Relaxed point defects in CuSi4Rb3 (Pmmn)

Each is one defect in a periodic cell, named by the atoms that it adds and removes. Nearby atoms may have rearranged, and its site needn't be the most stable one. Unless it was free, the lattice is the bulk crystal's, which may come from another functional.

Ni in place of one Cu atom (Cu7NiRb24Si32, charge +1, atomic moments summing to 1.3 μB), relaxed in r2SCAN:
64
Lattice="6.9109 0 11.4229 -6.9109 0 11.4229 6.9109 -12.4969 0" pbc="T T T"
Rb 1.729 -3.116 2.49
Rb 5.176 -9.379 3.213
Rb 1.728 -6 4.793
Rb 1.726 -0.257 4.795
Si -0.486 -3.125 5.413
Si 3.941 -3.123 5.414
Si 2.968 -9.373 6.016
Si 7.414 -9.373 5.969
Rb 5.183 -12.304 6.616
Rb 5.185 -6.441 6.612
Cu -1.724 -3.124 7.458
Cu 5.187 -3.125 7.458
Si 1.728 -10.619 7.646
Si 8.635 -10.617 7.62
Si 1.729 -8.125 7.646
Si 8.639 -8.131 7.619
Rb 1.73 -3.148 8.2
Rb 5.17 -9.37 8.915
Si -1.732 -4.367 9.495
Si 5.183 -4.37 9.494
Si -1.727 -1.88 9.494
Si 5.181 -1.883 9.494
Cu 1.715 -9.372 9.686
Cu 8.626 -9.374 9.665
Rb 1.722 -5.996 10.534
Rb 8.637 -5.998 10.499
Rb -5.189 -0.252 10.533
Rb 1.723 -0.251 10.498
Si -2.971 -3.121 11.125
Si -0.487 -3.126 11.125
Si 3.941 -3.128 11.125
Si 6.424 -3.125 11.125
Si 0.478 -9.372 11.742
Si 2.957 -9.372 11.746
Si 7.39 -9.372 11.714
Si 9.873 -9.374 11.71
Rb 5.192 -12.301 12.332
Rb 12.073 -12.305 12.329
Rb -1.748 -6.443 12.334
Rb 5.192 -6.444 12.333
Cu -1.725 -3.123 13.169
Cu 5.187 -3.125 13.169
Si 8.632 -10.619 13.341
Si 8.635 -8.127 13.34
Si 1.713 -10.602 13.394
Si 1.713 -8.14 13.393
Rb 1.729 -3.13 13.912
Rb 5.187 -9.374 14.637
Si -1.731 -4.366 15.205
Si 5.181 -4.367 15.205
Si -1.727 -1.88 15.205
Si 5.183 -1.881 15.205
Ni 1.737 -9.371 15.389
Cu 8.638 -9.372 15.384
Rb 1.729 -5.99 16.217
Rb 1.726 -0.247 16.219
Si -0.487 -3.124 16.836
Si 3.941 -3.122 16.837
Si 2.961 -9.376 17.4
Si 7.399 -9.372 17.439
Rb 5.184 -12.304 18.039
Rb 5.186 -6.439 18.039
Rb 1.731 -3.103 19.624
Rb 5.183 -9.372 20.335

Ni in place of one Cu atom (Cu15NiRb48Si64, charge -1), relaxed in r2SCAN:
128
Lattice="0 12.4969 -11.4229 0 -12.4969 -11.4229 -13.8218 0 -11.4229" pbc="T T T"
Rb -12.085 -0.181 -29.481
Si -13.301 3.125 -28.346
Si -10.854 3.124 -28.34
Rb -8.671 0.242 -27.676
Cu -8.637 -3.118 -26.814
Si -12.082 1.89 -26.658
Si -12.081 4.358 -26.658
Rb -12.095 -3.13 -26.045
Rb -8.678 3.124 -25.391
Si -8.634 -4.364 -24.777
Si -8.629 -1.873 -24.778
Cu -12.086 3.124 -24.611
Rb -12.09 -0.202 -23.781
Rb -5.175 -0.215 -23.755
Rb -12.09 6.451 -23.781
Rb -12.087 -6.059 -23.706
Si -9.872 -3.117 -23.151
Si -7.396 -3.122 -23.147
Si -13.322 3.125 -22.559
Si -10.853 3.124 -22.557
Si -6.421 3.125 -22.56
Si -3.942 3.124 -22.562
Si -13.301 -9.372 -22.532
Si -10.851 -9.373 -22.543
Rb -8.643 0.228 -21.952
Rb -8.643 6.021 -21.952
Rb -8.665 -6.483 -21.938
Rb -1.685 0.237 -21.938
Cu -8.639 -3.118 -21.103
Cu -1.733 -3.129 -21.103
Cu -8.639 9.366 -21.103
Si -12.068 -10.606 -20.85
Si -12.068 -8.138 -20.851
Si -12.088 1.881 -20.923
Si -5.176 1.882 -20.931
Si -12.088 4.368 -20.923
Si -5.176 4.367 -20.931
Rb -12.095 -3.165 -20.337
Rb -5.184 -3.124 -20.342
Rb -12.095 9.413 -20.337
Rb -8.673 -9.371 -19.648
Rb -8.634 3.124 -19.647
Rb -1.653 3.125 -19.646
Si -8.626 -4.361 -19.066
Si -1.731 -4.374 -19.065
Si -8.632 -1.872 -19.064
Si -1.735 -1.885 -19.067
Si -8.632 8.12 -19.064
Si -8.626 10.609 -19.067
Ni -12.069 -9.372 -18.899
Cu -12.088 3.124 -18.888
Cu -5.17 3.124 -18.893
Rb -12.086 -6.067 -18.058
Rb -5.193 -6.033 -18.042
Rb -12.092 -0.22 -18.043
Rb -5.166 -0.215 -18.041
Rb -12.092 6.469 -18.043
Rb -5.165 6.464 -18.041
Si -9.87 -3.124 -17.439
Si -7.395 -3.116 -17.434
Si -2.97 -3.13 -17.437
Si -0.495 -3.123 -17.437
Si -9.87 9.373 -17.439
Si -7.394 9.364 -17.434
Si -6.411 -9.373 -16.853
Si -3.936 3.124 -16.851
Si -3.93 -9.373 -16.846
Si -13.325 3.125 -16.845
Si -10.853 3.124 -16.843
Si -6.417 3.125 -16.849
Rb -8.672 -6.491 -16.253
Rb -1.673 0.244 -16.254
Rb -1.674 6.005 -16.253
Rb -1.719 -6.473 -16.23
Rb -8.638 0.225 -16.23
Rb -8.639 6.023 -16.23
Cu -8.637 -3.13 -15.391
Cu -1.733 -3.117 -15.392
Cu -1.734 9.367 -15.391
Si -5.175 -10.616 -15.221
Si -5.175 -8.13 -15.22
Si -12.09 1.88 -15.209
Si -5.174 1.882 -15.22
Si -12.09 4.368 -15.209
Si -5.174 4.367 -15.221
Rb -12.096 -3.118 -14.622
Rb -5.183 -3.124 -14.631
Rb -5.183 9.373 -14.631
Rb -1.667 3.124 -13.972
Rb -1.692 -9.373 -13.916
Rb -8.647 3.124 -13.926
Si -8.63 -4.375 -13.355
Si -1.73 -4.364 -13.354
Si -8.633 -1.885 -13.354
Si -1.732 -1.873 -13.355
Si -1.732 8.123 -13.355
Si -1.729 10.613 -13.354
Cu -5.183 -9.373 -13.183
Cu -12.08 3.124 -13.168
Cu -5.166 3.124 -13.183
Rb -5.175 -6.033 -12.333
Rb -12.087 -0.189 -12.282
Rb -5.186 -0.216 -12.334
Rb -5.185 6.464 -12.333
Si -9.872 -3.131 -11.728
Si -7.396 -3.128 -11.724
Si -2.969 -3.12 -11.726
Si -0.493 -3.119 -11.726
Si -2.969 9.37 -11.726
Si -0.493 9.367 -11.726
Si -6.408 3.125 -11.141
Si -3.929 3.124 -11.138
Rb -1.685 -6.485 -10.516
Rb -8.665 0.235 -10.514
Rb -1.713 0.227 -10.529
Rb -1.714 6.022 -10.529
Cu -1.733 -3.119 -9.68
Si -5.174 1.882 -9.509
Si -5.173 4.367 -9.509
Rb -5.184 -3.124 -8.919
Rb -1.716 3.124 -8.227
Si -1.736 -4.363 -7.644
Si -1.73 -1.874 -7.641
Cu -5.175 3.124 -7.471
Rb -5.193 -0.215 -6.619
Si -2.97 -3.117 -6.013
Si -0.495 -3.125 -6.014
Rb -1.719 0.225 -4.807

Ni in place of one Cu atom (Cu15NiRb48Si64, atomic moments summing to 0.7 μB), relaxed in r2SCAN:
128
Lattice="0 12.4969 -11.4229 0 -12.4969 -11.4229 -13.8218 0 -11.4229" pbc="T T T"
Rb -12.094 -0.22 -29.469
Si -13.297 3.125 -28.309
Si -10.884 3.123 -28.303
Rb -8.647 0.216 -27.662
Cu -8.642 -3.128 -26.81
Si -12.095 1.871 -26.651
Si -12.093 4.378 -26.651
Rb -12.096 -3.139 -26.051
Rb -8.64 3.124 -25.372
Si -8.639 -4.37 -24.771
Si -8.638 -1.881 -24.775
Cu -12.099 3.124 -24.617
Rb -12.095 -0.224 -23.76
Rb -5.182 -0.223 -23.753
Rb -12.094 6.473 -23.759
Rb -12.096 -6.031 -23.717
Si -9.877 -3.123 -23.145
Si -7.402 -3.124 -23.144
Si -13.329 3.125 -22.559
Si -10.864 3.124 -22.561
Si -6.423 3.125 -22.553
Si -3.947 3.124 -22.553
Si -13.316 -9.373 -22.532
Si -10.881 -9.373 -22.527
Rb -8.648 -6.469 -21.933
Rb -8.637 0.219 -21.948
Rb -1.723 0.22 -21.934
Rb -8.637 6.029 -21.948
Cu -8.641 -3.121 -21.098
Cu -1.733 -3.128 -21.099
Cu -8.641 9.37 -21.099
Si -12.102 -10.632 -20.873
Si -12.103 -8.113 -20.873
Si -12.096 1.875 -20.929
Si -5.184 1.879 -20.925
Si -12.095 4.373 -20.929
Si -5.183 4.369 -20.925
Rb -12.096 -3.139 -20.341
Rb -5.186 -3.124 -20.342
Rb -12.096 9.388 -20.341
Rb -8.654 -9.373 -19.643
Rb -8.63 3.124 -19.647
Rb -1.71 3.122 -19.642
Si -8.636 -4.362 -19.061
Si -1.73 -4.374 -19.062
Si -8.636 -1.874 -19.062
Si -1.731 -1.886 -19.061
Si -8.637 8.123 -19.062
Si -8.635 10.611 -19.061
Ni -12.086 -9.373 -18.926
Cu -12.091 3.124 -18.893
Cu -5.177 3.124 -18.888
Rb -12.093 -6.029 -18.046
Rb -5.189 -6.026 -18.042
Rb -12.095 -0.225 -18.04
Rb -5.177 -0.222 -18.042
Rb -12.094 6.474 -18.04
Rb -5.177 6.47 -18.042
Si -9.875 -3.119 -17.434
Si -7.4 -3.117 -17.431
Si -2.969 -3.131 -17.433
Si -0.494 -3.129 -17.432
Si -9.875 9.368 -17.434
Si -7.4 9.365 -17.431
Si -6.425 -9.372 -16.844
Si -3.95 -9.373 -16.841
Si -13.326 3.125 -16.84
Si -10.861 3.124 -16.837
Si -6.417 3.125 -16.841
Si -3.941 3.124 -16.842
Rb -8.647 -6.465 -16.239
Rb -1.734 -6.47 -16.23
Rb -8.633 0.222 -16.23
Rb -1.717 0.217 -16.24
Rb -8.633 6.027 -16.23
Rb -1.717 6.032 -16.241
Cu -8.642 -3.121 -15.387
Cu -1.732 -3.127 -15.387
Cu -1.732 9.375 -15.387
Si -5.19 -10.618 -15.214
Si -5.189 -8.128 -15.214
Si -12.095 1.874 -15.207
Si -5.179 1.879 -15.213
Si -12.095 4.375 -15.207
Si -5.178 4.369 -15.213
Rb -12.096 -3.11 -14.628
Rb -5.185 -3.124 -14.63
Rb -5.185 9.372 -14.63
Rb -1.725 3.125 -13.951
Rb -1.727 -9.373 -13.923
Rb -8.641 3.124 -13.919
Si -8.638 -4.368 -13.352
Si -1.73 -1.879 -13.353
Si -1.73 8.128 -13.353
Si -1.728 -4.369 -13.349
Si -8.639 -1.878 -13.349
Si -1.728 10.618 -13.349
Cu -5.185 -9.373 -13.177
Cu -12.096 3.124 -13.175
Cu -5.179 3.124 -13.176
Rb -5.182 -6.026 -12.33
Rb -12.097 -0.218 -12.295
Rb -5.186 -0.222 -12.33
Rb -5.185 6.471 -12.331
Si -9.877 -3.126 -11.722
Si -7.402 -3.125 -11.721
Si -2.968 -3.123 -11.723
Si -0.493 -3.122 -11.721
Si -2.968 9.371 -11.723
Si -0.493 9.37 -11.721
Si -6.42 3.125 -11.132
Si -3.944 3.124 -11.129
Rb -1.724 -6.469 -10.51
Rb -8.648 0.221 -10.511
Rb -1.73 0.22 -10.525
Rb -1.731 6.029 -10.525
Cu -1.733 -3.12 -9.676
Si -5.185 1.879 -9.503
Si -5.185 4.369 -9.503
Rb -5.186 -3.124 -8.919
Rb -1.735 3.124 -8.224
Si -1.732 -4.362 -7.639
Si -1.73 -1.874 -7.639
Cu -5.187 3.124 -7.467
Rb -5.19 -0.222 -6.619
Si -2.969 -3.117 -6.01
Si -0.493 -3.12 -6.009
Rb -1.734 0.221 -4.807
